Relaxed surfaces of K2ZnV2O7 (P-421m)

Miller indices refer to the conventional cell with roughly a = 8.4 Å, c = 5.6 Å. A slab's termination, or an adsorbate's site, needn't be the most stable one. Unless it was free, the lattice is the bulk crystal's, which may come from another functional.

A (001) slab (8 K, 28 O, 8 V and 4 Zn atoms), relaxed in r2SCAN+rVV10:
48
Lattice="8.393 0 0 0 8.393 0 0 0 26.4805" pbc="T T F"
K 2.933 1.264 8.096
K 5.46 7.129 8.096
O 5.374 1.178 9.128
O 3.019 7.215 9.128
O 0.801 1.474 9.529
O 2.722 3.396 9.529
O 5.671 4.997 9.529
O 7.592 6.919 9.529
O 0 4.196 9.585
V 1.184 3.013 10.181
V 7.209 5.38 10.181
Zn 0 0 10.481
Zn 4.196 4.196 10.481
V 5.399 1.203 10.781
V 2.994 7.19 10.781
O 4.196 0 11.368
O 6.895 0.75 11.457
O 4.946 2.698 11.457
O 3.447 5.695 11.457
O 1.498 7.643 11.457
O 1.197 2.999 11.829
O 7.196 5.394 11.829
K 7.047 2.85 13.197
K 1.346 5.543 13.197
K 2.85 1.346 13.284
K 5.543 7.047 13.284
O 5.394 1.197 14.652
O 2.999 7.196 14.652
O 0.75 1.498 15.024
O 2.698 3.447 15.024
O 5.695 4.946 15.024
O 7.643 6.895 15.024
O 0 4.196 15.113
V 1.203 2.994 15.699
V 7.19 5.399 15.699
Zn 0 0 16
Zn 4.196 4.196 16
V 5.38 1.184 16.3
V 3.013 7.209 16.3
O 4.196 0 16.895
O 6.919 0.801 16.951
O 4.997 2.722 16.951
O 3.396 5.671 16.951
O 1.474 7.592 16.951
O 1.178 3.019 17.352
O 7.215 5.374 17.352
K 7.129 2.933 18.384
K 1.264 5.46 18.384

A (101) slab (12 K, 42 O, 12 V and 6 Zn atoms), relaxed in r2SCAN+rVV10:
72
Lattice="8.393 0 0 0 10.0405 0 0 0 30.7007" pbc="T T F"
O 6.988 9.933 7.775
K 7.277 7.364 8.046
O 7.664 2.256 9.01
V 7.109 0.716 9.182
O 1.192 7.674 9.232
O 5.056 7.794 9.535
O 5.577 0.814 10.069
Zn 4.357 9.479 10.109
O 8.279 9.901 10.306
K 5.694 3.431 10.404
V 1.146 8.664 10.512
O 6.885 6.07 10.642
O 2.639 9.517 10.798
V 5.39 6.852 10.923
O 4.155 5.575 11.082
K 1.237 2.122 11.166
O 1.451 4.789 11.577
Zn -0.001 6.023 11.879
O 0.725 7.81 11.941
V 3.005 4.848 12.261
O 5.383 7.825 12.261
O 7.197 2.772 12.443
O 3.523 3.224 12.467
K 7.105 9.924 12.714
K 2.812 8.619 13.442
O 7.605 5.321 13.519
O 1.209 0.777 13.741
O 3.027 5.709 13.666
V 7.201 3.69 13.808
Zn 4.211 2.52 14.137
O 4.969 0.735 14.196
O 5.702 3.666 14.625
K 5.539 6.385 14.912
O 0.023 3.045 14.959
V 1.212 1.705 15.1
O 6.918 9.166 15.323
O 2.722 2.45 15.378
V 5.409 9.91 15.601
O 4.219 8.571 15.742
K 1.343 5.231 15.789
O 1.506 7.95 16.075
O 0.773 0.84 16.505
Zn 0.015 9.095 16.564
V 3.004 7.926 16.893
O 5.406 0.798 16.96
O 7.224 5.906 17.034
O 3.408 6.295 17.182
K 7.009 2.996 17.259
K 2.908 1.692 17.986
O 7.719 8.391 18.233
O 3.001 8.844 18.258
O 1.187 3.791 18.44
V 7.201 6.767 18.44
O 4.921 3.805 18.76
Zn 4.196 5.593 18.821
O 5.648 6.827 19.124
K 5.434 9.494 19.535
O 8.352 6.04 19.619
V 1.193 4.763 19.778
O 6.836 2.098 19.903
O 2.689 5.546 20.059
V 5.343 2.951 20.189
K 1.497 8.184 20.296
O 4.083 1.714 20.394
O 1.381 0.761 20.632
Zn 0.161 2.136 20.592
O 0.859 3.822 21.166
V 2.912 0.859 21.518
O 5.388 3.942 21.469
O 3.468 9.36 21.691
K 3.081 4.252 22.655
O 2.791 1.682 22.926

A (102) slab (16 K, 56 O, 16 V and 8 Zn atoms), relaxed in r2SCAN+rVV10:
96
Lattice="8.393 0 0 0 17.6674 0 0 0 29.0285" pbc="T T F"
K 7.323 13.756 7.943
O 6.951 16.298 8.286
O 1.257 13.677 9.157
O 4.976 13.632 9.286
K 1.288 7.94 9.853
V 7.09 16.695 9.868
O 7.561 0.588 10.129
O 7.011 11.987 10.055
O 4.338 11.068 10.414
V 5.429 12.466 10.45
Zn 4.422 15.031 10.512
K 7.206 5.327 10.634
O 1.56 10.42 10.623
V 1.182 14.347 10.632
O 8.323 15.615 10.682
O 5.607 16.434 10.787
O 7.241 8.047 10.898
O 2.667 15.087 11.14
O 3.397 8.528 11.241
Zn 0.066 11.478 11.233
V 3.091 10.209 11.353
O 1.186 5.894 11.611
K 5.596 1.208 11.832
O 0.739 13.192 11.824
O 5.314 13.239 11.933
O 5.086 5.743 12.092
K 1.18 17.526 12.158
V 7.223 8.645 12.435
O 7.638 10.292 12.548
Zn 4.228 7.415 12.569
O 6.796 3.698 12.712
O 4.041 3.222 12.858
O 3.098 10.73 12.92
K 7.058 15.024 13.016
O 1.351 2.332 13.201
V 5.313 4.441 13.168
V 1.208 6.356 13.191
O 5.741 8.417 13.253
O 0.069 7.736 13.381
K 2.811 13.554 13.468
O 7.18 0.168 13.624
O 3.432 0.591 13.643
O 2.731 6.923 13.711
V 2.921 2.221 13.838
Zn 8.297 3.391 13.922
K 5.602 10.969 14.236
O 0.665 5.143 14.266
O 1.134 15.63 14.289
O 5.331 4.926 14.739
K 1.405 9.587 14.792
O 4.861 15.413 14.762
Zn 4.1 17.165 15.106
V 7.118 0.667 15.191
O 6.928 13.633 15.318
O 7.628 2.297 15.385
O 2.983 2.721 15.405
K 7.007 7.002 15.561
O 4.266 12.82 15.647
O 5.548 0.557 15.827
O 1.544 12.139 15.776
V 5.404 14.2 15.837
V 1.117 16.115 15.86
K 2.862 5.532 16.012
O 7.294 9.826 16.108
O 8.238 17.334 16.17
O 2.6 16.858 16.316
O 3.442 10.264 16.48
Zn 0.031 13.141 16.46
V 3.026 11.911 16.594
K 5.376 3.03 16.871
O 0.889 14.813 16.936
O 1.118 7.317 17.096
K 1.4 1.681 17.196
O 4.936 7.364 17.204
O 5.382 14.662 17.418
V 7.287 10.347 17.675
Zn 4.263 9.078 17.796
O 7.593 12.028 17.787
O 6.864 5.469 17.888
O 3.045 12.509 18.13
O 1.41 4.122 18.242
O 4.126 4.941 18.346
V 5.378 6.209 18.396
O 5.757 10.136 18.405
K 3.01 15.229 18.394
Zn 0.226 5.525 18.517
V 1.233 8.09 18.578
O 0.142 9.488 18.614
O 3.364 2.3 18.899
O 2.814 8.569 18.974
V 2.894 3.861 19.16
K 5.485 12.616 19.175
O 0.779 6.924 19.742
O 5.453 6.879 19.871
O 2.754 4.258 20.743
K 3.126 6.8 21.085

A (201) slab (16 K, 56 O, 16 V and 8 Zn atoms), relaxed in r2SCAN+rVV10:
96
Lattice="8.393 0 0 0 13.8535 0 0 0 31.0479" pbc="T T F"
O 5.338 0.989 8.239
O 6.781 5.948 8.754
O 7.592 8.572 9.06
K 6.712 3.335 9.401
O 6.848 12.868 9.516
V 5.461 0.092 9.584
V 7.024 7.202 9.771
K 5.657 10.302 9.8
O 4.029 12.805 9.866
O 1.484 11.845 10.615
O 5.555 7.652 10.665
Zn 8.175 12.542 10.709
O 5.514 1.169 10.85
O 1.177 4.229 10.813
K 2.913 2.187 11.04
O 4.869 4.452 11.025
K 1.304 9.162 11.037
Zn 4.36 6.31 11.051
O 8.261 6.753 11.051
V 3.042 12.261 11.218
V 1.111 5.64 11.634
O 2.594 6.546 11.592
O 3.694 10.803 11.878
O 7.29 10.501 11.975
O 2.959 13.466 12.338
O 7.786 13.113 12.549
O 6.926 3.399 12.608
V 5.403 4.126 12.625
V 7.255 11.63 13.193
O 4.231 2.955 13.309
O 0.739 5.376 13.287
K 7.14 7.62 13.324
K 5.53 0.623 13.392
O 5.362 5.54 13.493
Zn 4.242 10.618 13.72
O 1.522 2.441 13.839
Zn 0.021 3.66 13.812
O 5.728 11.864 13.901
O 1.238 8.773 13.959
K 2.825 6.631 14.374
O 5.108 9.027 14.437
O 8.389 11.238 14.518
K 1.384 13.634 14.542
V 3.017 2.735 14.609
O 2.748 10.896 14.939
V 1.261 10.057 14.99
O 7.199 0.753 15.483
O 3.452 1.317 15.457
O 7.649 3.508 15.591
O 3.002 4.072 15.565
O 6.944 7.782 16.109
V 5.458 8.622 16.058
V 7.213 2.091 16.438
K 5.58 5.045 16.505
O 4.192 7.441 16.53
O 0.911 9.652 16.61
K 7.022 12.048 16.674
O 1.531 6.815 17.147
O 5.434 9.906 17.089
Zn 4.218 1.165 17.235
O 5.719 2.384 17.209
Zn 0.045 8.061 17.328
O 1.166 13.139 17.554
O 0.035 1.871 17.739
K 1.333 4.202 17.655
K 2.944 11.059 17.724
O 4.935 13.303 17.761
V 3.058 7.048 17.855
V 1.207 0.699 18.423
O 2.729 1.427 18.439
O 3.59 5.566 18.498
O 7.155 5.212 18.71
O 3.093 8.177 19.073
O 7.89 7.875 19.17
V 5.308 13.039 19.414
O 6.791 12.133 19.456
V 7.238 6.417 19.829
O 0.673 0.373 20.023
K 7.109 2.638 20.008
K 5.501 9.517 20.011
O 4.065 11.926 19.997
Zn 0.164 12.369 19.997
O 5.373 0.596 20.235
O 1.317 3.656 20.198
Zn 3.979 6.137 20.338
O 5.681 6.833 20.433
O 1.358 11.027 20.383
O 8.225 5.874 21.182
K 1.461 8.377 21.248
V 2.827 11.477 21.276
V 1.265 4.733 21.463
O 2.652 5.811 21.532
K 2.515 1.49 21.647
O 3.395 10.107 21.988
O 2.584 12.731 22.294
O 1.141 3.836 22.809
